Relaxed point defects in C (R-3m)

Each is one defect in a periodic cell, named by the atoms that it adds and removes. Nearby atoms may have rearranged, and its site needn't be the most stable one. Unless it was free, the lattice is the bulk crystal's, which may come from another functional.

Sb in place of one C atom (C59Sb, charge +1), loosely relaxed in r2SCAN+rVV10:
60
Lattice="-4.5752 -7.9244 0 -9.1504 0 0 -4.5752 -2.6415 -8.1698" pbc="T T T"
C -9.842 -6.496 -7.167
C -8.404 -6.515 -7.173
C -10.574 -5.302 -7.226
C -7.706 -5.308 -7.174
C -8.44 -4.071 -7.173
C -9.841 -4.033 -7.228
Sb -12.633 -3.267 -6.711
C -11.855 -5.269 -6.605
C -10.511 -2.934 -6.616
C -10.306 -7.59 -6.38
C -7.944 -7.602 -6.382
C -6.538 -5.166 -6.379
C -7.727 -3.126 -6.379
C -9.13 -8.292 -5.854
C -6.536 -3.796 -5.85
C -12.196 -6.251 -5.694
C -9.834 -2.154 -5.695
C -11.451 -7.454 -5.626
C -6.8 -7.458 -5.619
C -6.1 -6.231 -5.609
C -8.423 -2.211 -5.615
C -9.133 -8.838 -4.62
C -6.052 -3.515 -4.621
C -12.382 -3.424 -4.614
C -12.917 -6.036 -4.377
C -10.389 -1.636 -4.377
C -11.656 -8.182 -4.342
C -6.601 -8.191 -4.328
C -5.365 -6.04 -4.324
C -7.893 -1.662 -4.338
C -10.37 -8.927 -3.776
C -7.893 -8.909 -3.773
C -5.389 -4.567 -3.766
C -12.883 -4.546 -3.794
C -11.669 -2.422 -3.796
C -6.601 -2.404 -3.776
C -12.211 -7.062 -3.512
C -6.041 -7.081 -3.467
C -9.143 -1.734 -3.506
C -9.835 -8.397 -2.487
C -8.419 -8.405 -2.475
C -12.137 -4.374 -2.518
C -6.092 -4.361 -2.483
C -11.441 -3.145 -2.511
C -6.798 -3.135 -2.488
C -11.738 -6.799 -2.273
C -9.134 -2.285 -2.273
C -6.518 -6.808 -2.23
C -10.545 -7.477 -1.737
C -7.716 -7.48 -1.71
C -11.716 -5.433 -1.737
C -6.537 -5.436 -1.712
C -10.307 -2.991 -1.743
C -7.951 -2.982 -1.742
C -9.832 -6.539 -0.928
C -8.431 -6.542 -0.916
C -10.552 -5.288 -0.934
C -7.706 -5.285 -0.921
C -9.851 -4.074 -0.938
C -8.409 -4.072 -0.937

Sb in place of one C atom (C59Sb, charge -1), loosely relaxed in r2SCAN+rVV10:
60
Lattice="-4.5752 -7.9244 0 -9.1504 0 0 -4.5752 -2.6415 -8.1698" pbc="T T T"
C -10.557 -5.321 -7.22
C -8.423 -4.089 -7.152
C -9.823 -4.046 -7.226
C -9.822 -6.513 -7.146
C -8.389 -6.53 -7.139
C -7.692 -5.323 -7.142
Sb -12.616 -3.277 -6.683
C -11.842 -5.279 -6.603
C -10.498 -2.947 -6.618
C -10.277 -7.61 -6.354
C -7.705 -3.146 -6.359
C -7.942 -7.621 -6.344
C -6.526 -5.164 -6.344
C -9.109 -8.323 -5.837
C -6.505 -3.805 -5.836
C -12.186 -6.268 -5.694
C -9.819 -2.155 -5.703
C -11.433 -7.463 -5.616
C -6.791 -7.454 -5.582
C -6.103 -6.241 -5.574
C -8.407 -2.222 -5.615
C -9.11 -8.946 -4.611
C -5.982 -3.499 -4.612
C -12.668 -3.246 -4.584
C -12.917 -6.043 -4.386
C -10.377 -1.632 -4.386
C -11.644 -8.184 -4.333
C -6.586 -8.185 -4.296
C -5.365 -6.051 -4.294
C -7.886 -1.673 -4.332
C -10.366 -8.944 -3.764
C -12.963 -4.502 -3.795
C -11.732 -2.363 -3.788
C -6.593 -2.402 -3.764
C -7.864 -8.907 -3.728
C -5.38 -4.585 -3.732
C -12.218 -7.062 -3.518
C -9.143 -1.73 -3.518
C -6.022 -7.09 -3.428
C -12.164 -4.352 -2.554
C -9.837 -8.372 -2.49
C -8.426 -8.373 -2.462
C -6.121 -4.366 -2.47
C -11.468 -3.132 -2.545
C -6.82 -3.143 -2.489
C -11.757 -6.788 -2.277
C -9.152 -2.276 -2.277
C -6.522 -6.8 -2.203
C -11.734 -5.418 -1.77
C -10.327 -2.974 -1.765
C -10.555 -7.455 -1.742
C -7.73 -7.461 -1.686
C -6.556 -5.424 -1.689
C -7.975 -2.979 -1.743
C -10.576 -5.266 -0.96
C -9.878 -4.054 -0.958
C -9.853 -6.517 -0.935
C -8.452 -6.522 -0.903
C -7.729 -5.267 -0.905
C -8.433 -4.056 -0.933

Sb in place of one C atom (C59Sb, atomic moments summing to 0.6 μB), loosely relaxed in r2SCAN+rVV10:
60
Lattice="-4.5752 -7.9244 0 -9.1504 0 0 -4.5752 -2.6415 -8.1698" pbc="T T T"
C -9.827 -6.512 -7.172
C -8.388 -6.53 -7.167
C -10.56 -5.32 -7.244
C -7.693 -5.323 -7.167
C -8.426 -4.085 -7.173
C -9.826 -4.044 -7.245
Sb -12.615 -3.276 -6.712
C -11.843 -5.283 -6.623
C -10.499 -2.944 -6.634
C -10.291 -7.6 -6.381
C -7.931 -7.61 -6.369
C -6.531 -5.176 -6.365
C -7.717 -3.14 -6.38
C -9.117 -8.296 -5.841
C -6.526 -3.806 -5.842
C -12.185 -6.258 -5.702
C -9.827 -2.159 -5.709
C -11.432 -7.454 -5.623
C -6.79 -7.461 -5.603
C -6.095 -6.238 -5.594
C -8.415 -2.228 -5.619
C -9.122 -8.843 -4.608
C -6.05 -3.527 -4.612
C -12.453 -3.377 -4.609
C -12.912 -6.036 -4.386
C -10.385 -1.64 -4.388
C -11.649 -8.183 -4.343
C -6.588 -8.193 -4.314
C -5.359 -6.049 -4.311
C -7.889 -1.67 -4.342
C -10.366 -8.931 -3.771
C -7.879 -8.915 -3.75
C -5.375 -4.571 -3.752
C -12.922 -4.531 -3.795
C -11.698 -2.387 -3.793
C -6.598 -2.405 -3.773
C -12.208 -7.06 -3.52
C -9.143 -1.738 -3.518
C -6.026 -7.089 -3.449
C -9.838 -8.383 -2.485
C -8.424 -8.389 -2.467
C -12.158 -4.361 -2.53
C -6.107 -4.362 -2.478
C -11.462 -3.135 -2.523
C -6.81 -3.138 -2.489
C -11.744 -6.79 -2.282
C -9.145 -2.286 -2.283
C -6.52 -6.804 -2.223
C -11.726 -5.422 -1.754
C -10.322 -2.981 -1.752
C -10.549 -7.464 -1.738
C -7.723 -7.471 -1.702
C -6.547 -5.428 -1.708
C -7.964 -2.981 -1.743
C -9.842 -6.526 -0.935
C -8.441 -6.53 -0.914
C -10.565 -5.274 -0.948
C -7.718 -5.274 -0.918
C -9.867 -4.062 -0.949
C -8.421 -4.063 -0.939

Sn in place of one C atom (C59Sn), loosely relaxed in r2SCAN+rVV10:
60
Lattice="-4.5752 -7.9244 0 -9.1504 0 0 -4.5752 -2.6415 -8.1698" pbc="T T T"
C -9.847 -6.495 -7.155
C -8.408 -6.516 -7.163
C -10.585 -5.302 -7.205
C -7.712 -5.308 -7.162
C -8.445 -4.07 -7.161
C -9.848 -4.024 -7.21
Sn -12.697 -3.227 -6.796
C -11.877 -5.274 -6.605
C -10.519 -2.915 -6.616
C -10.305 -7.595 -6.375
C -7.944 -7.603 -6.376
C -6.543 -5.169 -6.369
C -7.723 -3.125 -6.377
C -9.128 -8.288 -5.843
C -6.539 -3.8 -5.841
C -12.197 -6.265 -5.697
C -9.823 -2.144 -5.703
C -11.447 -7.46 -5.618
C -6.798 -7.459 -5.615
C -6.1 -6.234 -5.605
C -8.415 -2.211 -5.612
C -12.399 -3.414 -4.663
C -9.128 -8.833 -4.611
C -6.06 -3.526 -4.614
C -12.914 -6.041 -4.38
C -10.384 -1.636 -4.383
C -11.65 -8.188 -4.334
C -6.598 -8.193 -4.324
C -5.363 -6.041 -4.32
C -7.886 -1.665 -4.332
C -10.363 -8.93 -3.769
C -7.889 -8.917 -3.769
C -5.383 -4.565 -3.767
C -12.873 -4.54 -3.813
C -11.668 -2.429 -3.813
C -6.597 -2.409 -3.769
C -12.207 -7.064 -3.509
C -6.037 -7.083 -3.464
C -9.14 -1.737 -3.507
C -9.83 -8.396 -2.481
C -8.414 -8.408 -2.467
C -12.131 -4.375 -2.535
C -6.088 -4.362 -2.476
C -11.436 -3.151 -2.528
C -6.795 -3.138 -2.482
C -11.735 -6.8 -2.273
C -9.133 -2.289 -2.274
C -6.512 -6.81 -2.229
C -10.54 -7.476 -1.733
C -7.713 -7.481 -1.706
C -11.713 -5.431 -1.747
C -6.534 -5.435 -1.711
C -10.307 -2.992 -1.747
C -7.95 -2.984 -1.738
C -9.831 -6.537 -0.93
C -8.43 -6.541 -0.917
C -10.551 -5.285 -0.94
C -7.705 -5.283 -0.922
C -9.853 -4.072 -0.942
C -8.407 -4.071 -0.935

Sn in place of one C atom (C59Sn, charge +2), loosely relaxed in r2SCAN+rVV10:
60
Lattice="-4.5752 -7.9244 0 -9.1504 0 0 -4.5752 -2.6415 -8.1698" pbc="T T T"
C -9.84 -6.502 -7.197
C -8.404 -6.515 -7.202
C -10.571 -5.289 -7.222
C -7.707 -5.308 -7.203
C -8.437 -4.066 -7.199
C -9.847 -4.035 -7.224
Sn -12.723 -3.203 -6.85
C -11.869 -5.252 -6.609
C -10.539 -2.927 -6.613
C -10.299 -7.586 -6.404
C -7.949 -7.594 -6.388
C -6.551 -5.164 -6.387
C -7.729 -3.132 -6.399
C -9.128 -8.269 -5.864
C -6.563 -3.81 -5.857
C -12.18 -6.226 -5.694
C -9.842 -2.16 -5.701
C -6.794 -7.456 -5.622
C -11.429 -7.431 -5.618
C -6.103 -6.237 -5.611
C -8.432 -2.224 -5.612
C -12.41 -3.407 -4.679
C -9.137 -8.819 -4.617
C -6.086 -3.529 -4.609
C -12.918 -6.023 -4.387
C -10.397 -1.638 -4.388
C -11.662 -8.178 -4.349
C -6.604 -8.19 -4.332
C -5.37 -6.037 -4.329
C -7.9 -1.657 -4.344
C -10.379 -8.923 -3.78
C -7.896 -8.91 -3.783
C -5.398 -4.564 -3.777
C -12.877 -4.531 -3.825
C -11.681 -2.425 -3.828
C -6.615 -2.398 -3.775
C -6.038 -7.085 -3.469
C -12.211 -7.048 -3.529
C -9.155 -1.734 -3.519
C -9.844 -8.382 -2.5
C -8.421 -8.4 -2.484
C -12.144 -4.361 -2.548
C -6.1 -4.365 -2.487
C -11.456 -3.143 -2.54
C -6.819 -3.132 -2.493
C -11.731 -6.781 -2.276
C -9.149 -2.294 -2.275
C -6.515 -6.812 -2.234
C -11.718 -5.428 -1.752
C -10.317 -2.988 -1.757
C -10.555 -7.469 -1.732
C -7.722 -7.477 -1.727
C -6.546 -5.434 -1.728
C -7.966 -2.976 -1.733
C -9.846 -6.535 -0.922
C -8.442 -6.531 -0.931
C -10.563 -5.28 -0.928
C -7.724 -5.284 -0.933
C -9.865 -4.068 -0.934
C -8.424 -4.064 -0.934

Sn in place of one C atom (C59Sn, charge -2), loosely relaxed in r2SCAN+rVV10:
60
Lattice="-4.5752 -7.9244 0 -9.1504 0 0 -4.5752 -2.6415 -8.1698" pbc="T T T"
C -9.835 -6.506 -7.16
C -8.4 -6.523 -7.159
C -10.576 -5.315 -7.225
C -7.705 -5.317 -7.162
C -8.437 -4.08 -7.169
C -9.839 -4.034 -7.23
Sn -12.699 -3.23 -6.803
C -11.871 -5.266 -6.622
C -10.526 -2.931 -6.631
C -10.286 -7.61 -6.378
C -7.949 -7.612 -6.363
C -6.537 -5.163 -6.367
C -7.711 -3.135 -6.387
C -9.118 -8.309 -5.851
C -6.525 -3.804 -5.85
C -12.192 -6.272 -5.714
C -9.819 -2.145 -5.724
C -11.434 -7.459 -5.626
C -6.799 -7.451 -5.603
C -6.107 -6.234 -5.598
C -8.41 -2.221 -5.629
C -9.118 -8.917 -4.63
C -6.016 -3.508 -4.63
C -12.574 -3.3 -4.635
C -12.927 -6.049 -4.403
C -10.372 -1.62 -4.403
C -11.647 -8.187 -4.349
C -6.591 -8.187 -4.319
C -5.363 -6.042 -4.32
C -7.885 -1.671 -4.35
C -10.366 -8.941 -3.783
C -7.876 -8.915 -3.76
C -5.383 -4.569 -3.764
C -12.936 -4.491 -3.821
C -11.73 -2.388 -3.814
C -6.599 -2.404 -3.784
C -12.24 -7.072 -3.529
C -6.012 -7.093 -3.453
C -9.144 -1.706 -3.53
C -12.164 -4.349 -2.557
C -9.835 -8.374 -2.507
C -8.423 -8.383 -2.483
C -6.114 -4.361 -2.492
C -11.47 -3.13 -2.547
C -6.819 -3.142 -2.506
C -11.756 -6.788 -2.292
C -9.149 -2.273 -2.29
C -6.521 -6.799 -2.229
C -10.552 -7.452 -1.764
C -11.733 -5.424 -1.78
C -10.32 -2.968 -1.773
C -7.975 -2.978 -1.762
C -7.722 -7.464 -1.711
C -6.547 -5.428 -1.712
C -9.846 -6.517 -0.955
C -10.57 -5.268 -0.976
C -9.871 -4.057 -0.973
C -8.445 -6.524 -0.929
C -7.723 -5.269 -0.929
C -8.428 -4.059 -0.949

Sn in place of one C atom (C59Sn, charge -1, atomic moments summing to 0.5 μB), loosely relaxed in r2SCAN+rVV10:
60
Lattice="-4.5752 -7.9244 0 -9.1504 0 0 -4.5752 -2.6415 -8.1698" pbc="T T T"
C -9.829 -6.512 -7.16
C -8.39 -6.529 -7.156
C -10.566 -5.32 -7.226
C -7.695 -5.321 -7.156
C -8.427 -4.083 -7.163
C -9.829 -4.039 -7.228
Sn -12.697 -3.237 -6.81
C -11.861 -5.269 -6.622
C -10.519 -2.94 -6.628
C -10.288 -7.608 -6.377
C -7.932 -7.612 -6.363
C -6.531 -5.175 -6.357
C -7.708 -3.137 -6.378
C -9.115 -8.301 -5.836
C -6.523 -3.806 -5.836
C -12.183 -6.264 -5.707
C -9.82 -2.158 -5.713
C -11.428 -7.457 -5.619
C -6.789 -7.461 -5.599
C -6.095 -6.239 -5.59
C -8.41 -2.229 -5.615
C -9.119 -8.85 -4.605
C -6.043 -3.526 -4.609
C -12.481 -3.362 -4.638
C -12.911 -6.039 -4.389
C -10.381 -1.639 -4.39
C -11.645 -8.187 -4.34
C -6.587 -8.195 -4.312
C -5.355 -6.047 -4.309
C -7.884 -1.671 -4.339
C -10.362 -8.934 -3.766
C -5.373 -4.57 -3.751
C -12.914 -4.521 -3.806
C -11.703 -2.398 -3.804
C -6.595 -2.408 -3.769
C -7.878 -8.919 -3.749
C -12.207 -7.061 -3.518
C -9.141 -1.738 -3.518
C -6.021 -7.091 -3.448
C -9.833 -8.386 -2.481
C -8.419 -8.392 -2.464
C -12.15 -4.363 -2.54
C -6.102 -4.364 -2.474
C -11.456 -3.139 -2.532
C -6.805 -3.14 -2.484
C -11.741 -6.793 -2.28
C -9.141 -2.286 -2.281
C -6.517 -6.805 -2.221
C -11.722 -5.424 -1.758
C -10.318 -2.983 -1.756
C -10.546 -7.465 -1.737
C -7.72 -7.471 -1.699
C -6.544 -5.43 -1.705
C -7.961 -2.982 -1.742
C -10.562 -5.276 -0.95
C -9.864 -4.063 -0.951
C -9.839 -6.527 -0.934
C -8.439 -6.531 -0.913
C -7.717 -5.275 -0.917
C -8.418 -4.064 -0.937

Sn in place of one C atom (C59Sn, charge +1, atomic moments summing to 0.6 μB), loosely relaxed in r2SCAN+rVV10:
60
Lattice="-4.5752 -7.9244 0 -9.1504 0 0 -4.5752 -2.6415 -8.1698" pbc="T T T"
C -9.84 -6.503 -7.173
C -8.401 -6.518 -7.178
C -10.573 -5.3 -7.211
C -7.706 -5.311 -7.179
C -8.436 -4.071 -7.176
C -9.843 -4.034 -7.213
Sn -12.703 -3.222 -6.817
C -11.867 -5.267 -6.601
C -10.524 -2.927 -6.605
C -10.297 -7.595 -6.386
C -7.942 -7.601 -6.376
C -6.543 -5.168 -6.373
C -7.721 -3.132 -6.383
C -9.123 -8.281 -5.849
C -6.548 -3.808 -5.844
C -12.184 -6.249 -5.689
C -9.828 -2.155 -5.695
C -6.792 -7.459 -5.611
C -11.434 -7.449 -5.614
C -6.099 -6.237 -5.601
C -8.419 -2.221 -5.607
C -12.397 -3.415 -4.663
C -9.128 -8.829 -4.609
C -6.067 -3.529 -4.606
C -12.913 -6.036 -4.378
C -10.386 -1.639 -4.379
C -11.652 -8.184 -4.336
C -6.597 -8.194 -4.322
C -5.362 -6.042 -4.318
C -7.889 -1.664 -4.332
C -10.367 -8.928 -3.769
C -7.888 -8.916 -3.77
C -5.385 -4.567 -3.766
C -12.873 -4.538 -3.812
C -11.672 -2.428 -3.813
C -6.602 -2.406 -3.766
C -12.206 -7.059 -3.512
C -6.032 -7.087 -3.459
C -9.144 -1.738 -3.506
C -9.834 -8.392 -2.484
C -8.415 -8.406 -2.47
C -12.134 -4.371 -2.534
C -6.09 -4.366 -2.476
C -11.443 -3.149 -2.526
C -6.802 -3.137 -2.482
C -11.73 -6.793 -2.268
C -9.137 -2.294 -2.269
C -6.511 -6.812 -2.226
C -10.544 -7.475 -1.727
C -7.714 -7.481 -1.711
C -11.713 -5.432 -1.743
C -6.536 -5.436 -1.713
C -10.309 -2.991 -1.746
C -7.954 -2.982 -1.73
C -9.834 -6.538 -0.921
C -8.432 -6.538 -0.918
C -10.553 -5.285 -0.929
C -7.71 -5.285 -0.921
C -9.855 -4.072 -0.933
C -8.411 -4.07 -0.93

Cr in place of one C atom (C59Cr, charge +3, atomic moments summing to 2.3 μB), loosely relaxed in r2SCAN+rVV10:
60
Lattice="-4.5752 -7.9244 0 -9.1504 0 0 -4.5752 -2.6415 -8.1698" pbc="T T T"
C -9.889 -6.495 -7.285
C -8.458 -6.487 -7.258
C -10.573 -5.257 -7.336
C -7.779 -5.257 -7.298
C -9.865 -3.991 -7.317
C -8.482 -3.994 -7.304
C -10.346 -7.623 -6.484
C -11.705 -5.092 -6.505
C -6.603 -5.111 -6.521
C -10.581 -3.051 -6.487
C -7.77 -3.076 -6.459
C -8.012 -7.581 -6.42
C -6.598 -3.769 -5.954
C -11.744 -3.734 -5.965
C -9.175 -8.302 -5.919
C -6.162 -6.207 -5.788
C -11.478 -7.499 -5.731
C -6.869 -7.43 -5.659
C -12.047 -6.186 -5.698
C -9.887 -2.157 -5.669
C -8.479 -2.186 -5.645
C -9.183 -8.856 -4.669
C -12.17 -3.489 -4.677
C -6.163 -3.509 -4.649
C -11.673 -8.187 -4.396
C -6.668 -8.195 -4.351
Cr -14.077 -6.181 -4.41
C -10.424 -1.629 -4.365
C -12.172 -5.894 -4.316
C -7.948 -1.642 -4.349
C -10.419 -8.941 -3.814
C -7.954 -8.932 -3.807
C -12.506 -4.613 -3.84
C -5.7 -4.565 -3.819
C -11.701 -2.376 -3.794
C -6.688 -2.391 -3.79
C -12.098 -7.048 -3.52
C -9.189 -1.703 -3.497
C -6.079 -7.2 -3.386
C -9.895 -8.384 -2.508
C -8.49 -8.398 -2.501
C -12.129 -4.354 -2.476
C -6.209 -4.37 -2.507
C -11.51 -3.084 -2.466
C -6.886 -3.107 -2.486
C -11.731 -6.798 -2.181
C -6.615 -6.844 -2.181
C -9.19 -2.255 -2.247
C -10.594 -7.494 -1.664
C -7.81 -7.479 -1.697
C -6.62 -5.46 -1.703
C -11.747 -5.44 -1.668
C -10.356 -2.952 -1.714
C -8.012 -2.955 -1.722
C -8.507 -6.532 -0.869
C -7.774 -5.282 -0.894
C -9.9 -4.056 -0.893
C -8.465 -4.058 -0.914
C -9.886 -6.542 -0.833
C -10.596 -5.279 -0.848

Rh in place of one C atom (C59Rh, charge -1), loosely relaxed in r2SCAN+rVV10:
60
Lattice="-4.5752 -7.9244 0 -9.1504 0 0 -4.5752 -2.6415 -8.1698" pbc="T T T"
C -9.855 -6.5 -7.275
C -10.551 -5.278 -7.263
C -9.827 -4.024 -7.254
C -8.401 -6.496 -7.225
C -7.702 -5.281 -7.208
C -8.431 -4.034 -7.213
C -10.321 -7.59 -6.46
C -11.735 -5.127 -6.481
C -10.558 -3.083 -6.468
C -7.962 -7.583 -6.421
C -6.557 -5.135 -6.376
C -7.739 -3.108 -6.383
C -11.756 -3.753 -5.97
C -9.147 -8.29 -5.926
C -6.577 -3.788 -5.817
C -11.477 -7.439 -5.711
C -12.187 -6.212 -5.724
C -9.867 -2.172 -5.668
C -6.826 -7.424 -5.631
C -6.12 -6.213 -5.616
C -8.46 -2.198 -5.629
C -9.161 -8.875 -4.703
C -12.248 -3.469 -4.738
C -6.114 -3.529 -4.561
C -11.696 -8.18 -4.421
C -6.625 -8.167 -4.351
C -12.925 -6.029 -4.435
C -10.409 -1.616 -4.383
C -7.931 -1.635 -4.353
C -5.375 -6.027 -4.334
C -10.403 -8.92 -3.855
C -12.899 -4.527 -3.926
C -11.699 -2.378 -3.851
C -7.925 -8.929 -3.831
C -5.299 -4.526 -3.832
C -6.646 -2.382 -3.755
C -12.278 -7.078 -3.571
C -6.01 -7.095 -3.456
C -9.176 -1.653 -3.5
C -9.887 -8.371 -2.572
C -12.254 -4.326 -2.555
C -11.518 -3.125 -2.558
C -8.481 -8.387 -2.546
C -6.793 -2.985 -2.382
C -11.806 -6.797 -2.331
C -9.187 -2.319 -2.317
C -6.577 -6.8 -2.223
C -10.626 -7.481 -1.801
C -11.808 -5.441 -1.791
Rh -5.301 -4.124 -1.835
C -10.356 -2.998 -1.8
C -7.998 -2.984 -1.753
C -7.788 -7.486 -1.75
C -6.531 -5.554 -1.514
C -9.923 -6.557 -0.979
C -10.633 -5.304 -1.001
C -9.902 -4.103 -1.007
C -8.533 -6.567 -0.949
C -7.787 -5.337 -0.887
C -8.472 -4.112 -0.941

Rh in place of one C atom (C59Rh, charge +1), relaxed in r2SCAN+rVV10:
60
Lattice="-4.5752 -7.9244 0 -9.1504 0 0 -4.5752 -2.6415 -8.1698" pbc="T T T"
C -9.849 -6.504 -7.27
C -10.547 -5.279 -7.252
C -8.392 -6.496 -7.217
C -7.696 -5.28 -7.2
C -9.821 -4.021 -7.241
C -8.423 -4.031 -7.206
C -10.314 -7.593 -6.456
C -11.726 -5.138 -6.468
C -10.543 -3.081 -6.453
C -7.952 -7.581 -6.415
C -6.548 -5.136 -6.373
C -7.734 -3.105 -6.375
C -11.742 -3.759 -5.951
C -9.138 -8.291 -5.918
C -6.571 -3.787 -5.808
C -11.47 -7.449 -5.711
C -12.183 -6.222 -5.721
C -9.859 -2.157 -5.668
C -6.816 -7.43 -5.634
C -6.112 -6.21 -5.614
C -8.449 -2.189 -5.629
C -9.151 -8.854 -4.69
C -12.209 -3.486 -4.717
C -6.117 -3.534 -4.553
C -11.672 -8.174 -4.409
C -12.905 -6.036 -4.421
C -10.396 -1.618 -4.371
C -6.625 -8.163 -4.347
C -5.362 -6.022 -4.334
C -7.922 -1.638 -4.345
C -12.885 -4.534 -3.909
C -10.39 -8.917 -3.847
C -7.914 -8.927 -3.823
C -5.289 -4.524 -3.835
C -11.689 -2.373 -3.838
C -6.635 -2.378 -3.751
C -12.216 -7.058 -3.571
C -6.071 -7.044 -3.472
C -9.163 -1.711 -3.508
C -9.874 -8.378 -2.557
C -8.465 -8.392 -2.533
C -12.227 -4.345 -2.547
C -11.506 -3.115 -2.544
C -6.787 -2.961 -2.373
C -11.789 -6.806 -2.319
C -9.176 -2.295 -2.292
C -6.569 -6.791 -2.226
C -10.6 -7.484 -1.787
C -11.784 -5.439 -1.783
Rh -5.314 -4.102 -1.848
C -10.349 -3.006 -1.799
C -7.783 -7.481 -1.745
C -7.986 -2.954 -1.727
C -6.531 -5.502 -1.548
C -9.903 -6.556 -0.971
C -10.612 -5.302 -0.987
C -9.89 -4.096 -0.998
C -8.507 -6.56 -0.949
C -7.76 -5.317 -0.88
C -8.454 -4.086 -0.949

Rh in place of one C atom (C59Rh, charge -3), loosely relaxed in r2SCAN+rVV10:
60
Lattice="-4.5752 -7.9244 0 -9.1504 0 0 -4.5752 -2.6415 -8.1698" pbc="T T T"
C -8.378 -6.514 -7.167
C -7.662 -5.322 -7.155
C -8.336 -4.075 -7.166
C -9.75 -3.976 -7.169
C -9.817 -6.442 -7.129
C -10.501 -5.215 -7.122
C -10.446 -2.853 -6.606
C -7.936 -7.647 -6.428
C -10.294 -7.549 -6.377
C -6.464 -5.186 -6.358
C -11.761 -5.089 -6.428
C -7.52 -3.171 -6.395
Rh -12.387 -3.24 -6.348
C -6.289 -3.823 -5.958
C -9.126 -8.287 -5.877
C -9.629 -2.002 -5.812
C -8.217 -2.204 -5.716
C -6.817 -7.494 -5.616
C -11.411 -7.388 -5.59
C -6.088 -6.305 -5.603
C -12.13 -6.164 -5.596
C -5.627 -3.487 -4.654
C -14.605 -9.27 -4.57
C -9.123 -8.811 -4.637
C -3.904 -3.381 -4.416
C -7.737 -1.727 -4.413
C -6.584 -8.296 -4.33
C -11.619 -8.196 -4.343
C -12.924 -6.084 -4.315
C -5.383 -6.138 -4.311
C -7.893 -8.958 -3.774
C -10.338 -8.92 -3.774
C -6.47 -2.429 -3.824
C -13.022 -4.687 -3.656
C -5.424 -4.706 -3.71
C -3.181 -2.49 -3.576
C -9.046 -1.672 -3.622
C -12.244 -7.145 -3.475
C -6.055 -7.161 -3.449
C -6.824 -3.178 -2.573
C -9.824 -8.394 -2.481
C -8.423 -8.37 -2.481
C -12.203 -4.47 -2.477
C -6.197 -4.42 -2.522
C -11.622 -3.174 -2.534
C -9.177 -2.265 -2.359
C -11.755 -6.869 -2.239
C -6.552 -6.834 -2.229
C -10.371 -2.973 -1.868
C -8.022 -2.998 -1.858
C -10.549 -7.507 -1.71
C -7.73 -7.495 -1.683
C -11.733 -5.506 -1.723
C -6.588 -5.465 -1.706
C -10.571 -5.303 -0.952
C -9.901 -4.067 -1.047
C -8.471 -4.072 -1.026
C -9.846 -6.546 -0.919
C -8.458 -6.549 -0.891
C -7.764 -5.288 -0.944

Rh in place of one C atom (C59Rh, charge -2, atomic moments summing to 0.7 μB), loosely relaxed in r2SCAN+rVV10:
60
Lattice="-4.5752 -7.9244 0 -9.1504 0 0 -4.5752 -2.6415 -8.1698" pbc="T T T"
C -8.382 -6.513 -7.166
C -7.665 -5.321 -7.155
C -8.342 -4.073 -7.159
C -9.758 -3.982 -7.165
C -9.822 -6.45 -7.138
C -10.511 -5.224 -7.13
C -10.448 -2.876 -6.57
C -10.297 -7.554 -6.381
C -7.938 -7.646 -6.427
C -6.467 -5.183 -6.358
C -11.767 -5.111 -6.437
Rh -12.394 -3.251 -6.376
C -7.529 -3.171 -6.387
C -6.289 -3.816 -5.961
C -9.128 -8.288 -5.879
C -9.643 -2.016 -5.789
C -8.23 -2.205 -5.7
C -6.818 -7.491 -5.616
C -11.416 -7.398 -5.596
C -6.09 -6.302 -5.603
C -12.139 -6.176 -5.604
C -9.128 -8.806 -4.636
C -5.626 -3.481 -4.649
C -14.63 -9.294 -4.542
C -3.904 -3.38 -4.442
C -7.744 -1.723 -4.402
C -6.596 -8.285 -4.323
C -11.621 -8.195 -4.341
C -12.926 -6.088 -4.322
C -5.385 -6.135 -4.311
C -10.341 -8.916 -3.772
C -7.895 -8.944 -3.777
C -6.471 -2.427 -3.816
C -13.013 -4.685 -3.677
C -5.419 -4.702 -3.708
C -3.141 -2.486 -3.61
C -9.047 -1.67 -3.602
C -12.24 -7.139 -3.479
C -6.062 -7.154 -3.449
C -11.594 -3.171 -2.562
C -6.82 -3.178 -2.566
C -9.828 -8.392 -2.479
C -8.428 -8.377 -2.474
C -12.182 -4.465 -2.509
C -6.187 -4.42 -2.516
C -9.168 -2.263 -2.345
C -11.758 -6.863 -2.243
C -6.547 -6.837 -2.221
C -10.358 -2.967 -1.869
C -8.006 -2.996 -1.839
C -10.554 -7.502 -1.709
C -7.732 -7.494 -1.68
C -11.732 -5.493 -1.735
C -6.586 -5.464 -1.705
C -10.564 -5.293 -0.965
C -9.893 -4.064 -1.046
C -8.461 -4.07 -1.015
C -9.849 -6.543 -0.917
C -8.456 -6.549 -0.892
C -7.757 -5.287 -0.937
